Relaxed structures from a DFT study of H2O adsorbed on 4H-SiC(0001), with one H on each top Si atom

They can include metastable forms and reference structures, such as a clean host or a free molecule. Learned potentials proposed many of the starting structures, and made any amorphous part.

A slab (C48H26OSi48), relaxed in r2SCAN+rVV10 with the first 36 atoms held:
123
Lattice="10.6518 0 0 -5.3259 9.2248 0 0 0 28" pbc="T T F"
H 0 0 5
H 5.326 0 5
H 2.663 1.537 5
H 7.989 1.537 5
H 0 3.075 5
H 5.326 3.075 5
H -2.663 4.612 5
H 2.663 4.612 5
H 0 6.15 5
H 5.326 6.15 5
H -2.663 7.687 5
H 2.663 7.687 5
C 0 0 6.098
C 5.326 0 6.098
C 2.663 1.537 6.098
C 7.989 1.537 6.098
C 0 3.075 6.098
C 5.326 3.075 6.098
C -2.663 4.612 6.098
C 2.663 4.612 6.098
C 0 6.15 6.098
C 5.326 6.15 6.098
C -2.663 7.687 6.098
C 2.663 7.687 6.098
Si 3.551 0 6.729
Si 8.877 0 6.729
Si 0.888 1.537 6.729
Si 6.213 1.537 6.729
Si -1.775 3.075 6.729
Si 3.551 3.075 6.729
Si 0.888 4.612 6.729
Si 6.213 4.612 6.729
Si -1.775 6.15 6.729
Si 3.551 6.15 6.729
Si -4.438 7.687 6.729
Si 0.888 7.687 6.729
C 3.551 0 8.617
C 8.877 0 8.617
C 0.888 1.537 8.617
C 6.214 1.537 8.617
C -1.775 3.075 8.617
C 3.551 3.075 8.617
C 0.888 4.612 8.617
C 6.214 4.612 8.617
C -1.775 6.15 8.617
C 3.551 6.15 8.617
C -4.438 7.687 8.617
C 0.888 7.687 8.617
Si 0 0 9.246
Si 5.326 0 9.246
Si 2.663 1.537 9.246
Si 7.989 1.537 9.245
Si 0 3.075 9.246
Si 5.326 3.075 9.246
Si -2.663 4.612 9.245
Si 2.663 4.612 9.246
Si 0 6.15 9.246
Si 5.326 6.15 9.246
Si -2.663 7.687 9.246
Si 2.663 7.687 9.246
C 0 0 11.129
C 5.326 0 11.129
C 2.663 1.538 11.13
C 7.989 1.537 11.129
C 0 3.075 11.129
C 5.326 3.075 11.129
C -2.663 4.612 11.129
C 2.663 4.612 11.129
C 0 6.15 11.129
C 5.326 6.15 11.129
C -2.663 7.688 11.129
C 2.663 7.687 11.13
Si 1.776 0 11.764
Si 7.101 0 11.764
Si -0.887 1.537 11.763
Si 4.438 1.537 11.764
Si 1.776 3.075 11.765
Si 7.101 3.074 11.762
Si -0.887 4.612 11.763
Si 4.438 4.612 11.764
Si 1.776 6.15 11.765
Si -3.551 6.15 11.762
Si -0.887 7.688 11.764
Si 4.438 7.687 11.764
C 1.776 0 13.657
C 7.101 0 13.657
C -0.887 1.537 13.655
C 4.439 1.538 13.656
C 1.775 3.075 13.656
C 7.101 3.075 13.655
C -0.887 4.612 13.656
C 4.438 4.612 13.656
C 1.776 6.15 13.656
C -3.551 6.15 13.655
C -0.887 7.688 13.655
C 4.439 7.687 13.656
Si 0 0 14.273
Si 5.326 0 14.274
Si 2.663 1.538 14.274
Si 7.99 1.537 14.271
Si 0.001 3.074 14.275
Si 5.325 3.075 14.272
Si -2.663 4.613 14.259
Si 2.662 4.613 14.277
Si 5.325 6.15 14.273
Si 0.001 6.152 14.276
Si -2.661 7.688 14.273
Si 2.663 7.687 14.275
H -0.001 0.001 15.763
H 5.325 0 15.764
H 2.663 1.538 15.764
H 7.991 1.542 15.763
H -0.003 3.073 15.764
H 5.329 3.076 15.763
H 2.663 4.612 15.766
H 7.979 4.612 15.755
H 5.329 6.149 15.763
H -0.002 6.154 15.764
H -2.661 7.682 15.763
H 2.664 7.688 15.764
H -1.416 4.763 17.351
O -0.765 4.82 18.057
H -1.115 4.252 18.749

A slab (C48H26OSi48), relaxed in r2SCAN+rVV10 with the first 36 atoms held:
123
Lattice="10.6518 0 0 -5.3259 9.2248 0 0 0 28" pbc="T T F"
H 0 0 5
H 5.326 0 5
H 2.663 1.537 5
H 7.989 1.537 5
H 0 3.075 5
H 5.326 3.075 5
H -2.663 4.612 5
H 2.663 4.612 5
H 0 6.15 5
H 5.326 6.15 5
H -2.663 7.687 5
H 2.663 7.687 5
C 0 0 6.098
C 5.326 0 6.098
C 2.663 1.537 6.098
C 7.989 1.537 6.098
C 0 3.075 6.098
C 5.326 3.075 6.098
C -2.663 4.612 6.098
C 2.663 4.612 6.098
C 0 6.15 6.098
C 5.326 6.15 6.098
C -2.663 7.687 6.098
C 2.663 7.687 6.098
Si 3.551 0 6.729
Si 8.877 0 6.729
Si 0.888 1.537 6.729
Si 6.213 1.537 6.729
Si -1.775 3.075 6.729
Si 3.551 3.075 6.729
Si 0.888 4.612 6.729
Si 6.213 4.612 6.729
Si -1.775 6.15 6.729
Si 3.551 6.15 6.729
Si -4.438 7.687 6.729
Si 0.888 7.687 6.729
C 3.551 0 8.617
C 8.877 0 8.617
C 0.888 1.537 8.617
C 6.214 1.537 8.617
C -1.775 3.075 8.617
C 3.551 3.075 8.617
C 0.888 4.612 8.617
C 6.214 4.612 8.617
C -1.775 6.15 8.617
C 3.551 6.15 8.617
C -4.438 7.687 8.617
C 0.888 7.687 8.617
Si 0 0 9.246
Si 5.326 0 9.246
Si 2.663 1.537 9.246
Si 7.989 1.538 9.246
Si 0 3.075 9.246
Si 5.326 3.075 9.246
Si -2.663 4.612 9.246
Si 2.663 4.612 9.246
Si 0 6.15 9.245
Si 5.326 6.15 9.246
Si -2.663 7.687 9.246
Si 2.663 7.687 9.246
C 0 0 11.13
C 5.326 0 11.129
C 2.663 1.537 11.129
C 7.989 1.538 11.129
C 0 3.075 11.129
C 5.326 3.075 11.13
C -2.663 4.612 11.129
C 2.663 4.612 11.129
C 0 6.15 11.129
C 5.326 6.15 11.129
C -2.663 7.687 11.129
C 2.663 7.688 11.129
Si 1.776 0 11.764
Si 7.102 0 11.764
Si -0.888 1.537 11.765
Si 4.439 1.538 11.764
Si 1.776 3.075 11.764
Si 7.102 3.075 11.765
Si -0.888 4.612 11.763
Si 4.439 4.612 11.764
Si -3.551 6.15 11.764
Si 1.776 6.15 11.762
Si -0.888 7.688 11.762
Si 4.439 7.687 11.764
C 1.776 0 13.657
C 7.102 0 13.656
C -0.887 1.538 13.656
C 4.439 1.537 13.656
C 1.776 3.075 13.655
C 7.101 3.075 13.656
C -0.888 4.612 13.656
C 4.438 4.612 13.657
C 1.776 6.15 13.655
C -3.551 6.15 13.655
C -0.888 7.688 13.655
C 4.438 7.688 13.656
Si 0 0 14.274
Si 5.327 0.001 14.273
Si 2.663 1.538 14.273
Si 7.989 1.538 14.277
Si 0.001 3.074 14.275
Si 5.327 3.075 14.275
Si 2.663 4.611 14.271
Si 7.987 4.613 14.276
Si 0 6.15 14.258
Si 5.326 6.15 14.274
Si -2.664 7.686 14.273
Si 2.664 7.688 14.272
H 0 0 15.764
H 2.663 1.539 15.763
H 7.989 1.538 15.766
H 0.003 3.078 15.764
H 5.325 3.075 15.764
H -2.665 4.616 15.765
H 2.658 4.614 15.763
H 0.007 6.159 15.754
H 5.327 6.15 15.764
H -2.659 7.683 15.764
H 2.661 7.685 15.763
H 0 9.222 15.763
H -0.738 5.16 17.352
O -1.11 4.631 18.064
H -0.414 4.601 18.725

A slab (C48H26OSi48), relaxed in r2SCAN+rVV10 with the first 36 atoms held:
123
Lattice="10.6518 0 0 -5.3259 9.2248 0 0 0 28" pbc="T T F"
H 0 0 5
H 5.326 0 5
H 2.663 1.537 5
H 7.989 1.537 5
H 0 3.075 5
H 5.326 3.075 5
H -2.663 4.612 5
H 2.663 4.612 5
H 0 6.15 5
H 5.326 6.15 5
H -2.663 7.687 5
H 2.663 7.687 5
C 0 0 6.098
C 5.326 0 6.098
C 2.663 1.537 6.098
C 7.989 1.537 6.098
C 0 3.075 6.098
C 5.326 3.075 6.098
C -2.663 4.612 6.098
C 2.663 4.612 6.098
C 0 6.15 6.098
C 5.326 6.15 6.098
C -2.663 7.687 6.098
C 2.663 7.687 6.098
Si 3.551 0 6.729
Si 8.877 0 6.729
Si 0.888 1.537 6.729
Si 6.213 1.537 6.729
Si -1.775 3.075 6.729
Si 3.551 3.075 6.729
Si 0.888 4.612 6.729
Si 6.213 4.612 6.729
Si -1.775 6.15 6.729
Si 3.551 6.15 6.729
Si -4.438 7.687 6.729
Si 0.888 7.687 6.729
C 3.551 0 8.617
C 8.877 0 8.617
C 0.888 1.537 8.617
C 6.214 1.537 8.617
C -1.775 3.075 8.617
C 3.551 3.075 8.617
C 0.888 4.612 8.617
C 6.214 4.612 8.617
C -1.775 6.15 8.617
C 3.551 6.15 8.617
C -4.438 7.687 8.617
C 0.888 7.687 8.617
Si 0 0 9.246
Si 5.326 0 9.246
Si 2.663 1.537 9.246
Si 7.989 1.537 9.246
Si 0 3.075 9.246
Si 5.326 3.075 9.246
Si -2.663 4.612 9.246
Si 2.663 4.612 9.246
Si 0 6.15 9.245
Si 5.326 6.15 9.246
Si -2.663 7.687 9.246
Si 2.663 7.687 9.246
C 0 0 11.13
C 5.326 0 11.129
C 2.663 1.537 11.129
C 7.989 1.538 11.129
C 0 3.075 11.129
C 5.326 3.075 11.13
C -2.663 4.612 11.129
C 2.663 4.612 11.129
C 0 6.15 11.129
C 5.326 6.15 11.129
C -2.663 7.687 11.129
C 2.663 7.687 11.129
Si 1.775 0 11.764
Si 7.102 0 11.764
Si -0.888 1.537 11.764
Si 4.439 1.537 11.764
Si 1.776 3.075 11.763
Si 7.101 3.075 11.764
Si -0.888 4.612 11.762
Si 4.439 4.612 11.765
Si -3.551 6.15 11.764
Si 1.776 6.15 11.764
Si -0.888 7.688 11.762
Si 4.439 7.687 11.765
C 1.776 0 13.656
C 7.101 0.001 13.654
C -0.887 1.538 13.657
C 4.439 1.537 13.656
C 1.776 3.074 13.654
C 7.102 3.075 13.656
C -0.888 4.612 13.655
C 4.439 4.612 13.656
C -3.551 6.15 13.656
C 1.776 6.15 13.657
C -0.888 7.688 13.655
C 4.439 7.687 13.656
Si 0 -0.001 14.275
Si 5.327 0 14.273
Si 2.663 1.537 14.272
Si 7.989 1.537 14.274
Si 0.001 3.074 14.271
Si 5.326 3.075 14.274
Si -2.664 4.612 14.273
Si 2.664 4.611 14.275
Si 0 6.15 14.26
Si 5.325 6.15 14.277
Si -2.664 7.687 14.273
Si 2.664 7.689 14.277
H 0.001 0 15.764
H 2.662 1.539 15.763
H 7.988 1.537 15.764
H 0.002 3.079 15.762
H 5.326 3.075 15.764
H -2.66 4.613 15.763
H 2.661 4.609 15.764
H -0.01 6.149 15.756
H 5.325 6.149 15.766
H -2.66 7.687 15.763
H 2.661 7.691 15.765
H 0.002 9.221 15.763
H 1.236 6.264 17.396
O 1.914 6.308 18.077
H 1.723 5.559 18.649

A slab (C48H26OSi48), relaxed in r2SCAN+rVV10 with the first 36 atoms held:
123
Lattice="10.6518 0 0 -5.3259 9.2248 0 0 0 28" pbc="T T F"
H 0 0 5
H 5.326 0 5
H 2.663 1.537 5
H 7.989 1.537 5
H 0 3.075 5
H 5.326 3.075 5
H -2.663 4.612 5
H 2.663 4.612 5
H 0 6.15 5
H 5.326 6.15 5
H -2.663 7.687 5
H 2.663 7.687 5
C 0 0 6.098
C 5.326 0 6.098
C 2.663 1.537 6.098
C 7.989 1.537 6.098
C 0 3.075 6.098
C 5.326 3.075 6.098
C -2.663 4.612 6.098
C 2.663 4.612 6.098
C 0 6.15 6.098
C 5.326 6.15 6.098
C -2.663 7.687 6.098
C 2.663 7.687 6.098
Si 3.551 0 6.729
Si 8.877 0 6.729
Si 0.888 1.537 6.729
Si 6.213 1.537 6.729
Si -1.775 3.075 6.729
Si 3.551 3.075 6.729
Si 0.888 4.612 6.729
Si 6.213 4.612 6.729
Si -1.775 6.15 6.729
Si 3.551 6.15 6.729
Si -4.438 7.687 6.729
Si 0.888 7.687 6.729
C 3.551 0 8.617
C 8.877 0 8.617
C 0.888 1.537 8.617
C 6.214 1.537 8.617
C -1.775 3.075 8.617
C 3.551 3.075 8.617
C 0.888 4.612 8.617
C 6.214 4.612 8.617
C -1.775 6.15 8.617
C 3.551 6.15 8.617
C -4.438 7.687 8.617
C 0.888 7.687 8.617
Si 0 0 9.246
Si 5.326 0 9.246
Si 2.663 1.537 9.245
Si 7.989 1.537 9.246
Si 0 3.075 9.246
Si 5.326 3.075 9.246
Si -2.663 4.612 9.246
Si 2.663 4.612 9.246
Si 0 6.15 9.246
Si 5.326 6.15 9.246
Si -2.663 7.687 9.246
Si 2.663 7.687 9.246
C 0 0 11.129
C 5.326 0 11.129
C 2.663 1.537 11.129
C 7.989 1.537 11.129
C 0 3.075 11.129
C 5.326 3.075 11.129
C -2.663 4.612 11.129
C 2.663 4.612 11.129
C 0 6.15 11.129
C 5.326 6.15 11.129
C -2.663 7.687 11.129
C 2.663 7.687 11.129
Si 1.775 -0.001 11.763
Si 7.102 0 11.765
Si -0.888 1.537 11.765
Si 4.439 1.537 11.762
Si 1.775 3.075 11.762
Si 7.102 3.075 11.765
Si -0.888 4.612 11.764
Si 4.439 4.612 11.764
Si -3.55 6.15 11.764
Si 1.775 6.15 11.764
Si -0.887 7.687 11.764
Si 4.438 7.687 11.764
C 1.775 0 13.655
C 7.102 0 13.657
C -0.887 1.538 13.656
C 4.439 1.537 13.655
C 1.775 3.075 13.655
C 7.102 3.075 13.657
C -0.888 4.613 13.655
C 4.439 4.612 13.656
C 1.776 6.149 13.656
C -3.55 6.15 13.657
C -0.887 7.687 13.656
C 4.438 7.687 13.656
Si -0.001 0 14.276
Si 5.327 -0.001 14.273
Si 2.663 1.537 14.259
Si 7.99 1.538 14.277
Si -0.001 3.075 14.275
Si 5.327 3.076 14.272
Si -2.663 4.612 14.274
Si 2.663 4.612 14.271
Si 0 6.149 14.273
Si 5.326 6.151 14.274
Si -2.663 7.687 14.273
Si 2.664 7.687 14.274
H 5.324 0.001 15.763
H 2.673 1.538 15.755
H 7.989 1.538 15.766
H 0.003 3.075 15.764
H 5.324 3.074 15.763
H -2.662 4.613 15.764
H 2.662 4.608 15.763
H 0 6.149 15.763
H 5.326 6.149 15.764
H -2.663 7.692 15.764
H 2.663 7.686 15.764
H -5.324 9.223 15.765
H 1.457 1.403 17.396
O 0.773 1.365 18.072
H 1.055 2.006 18.73
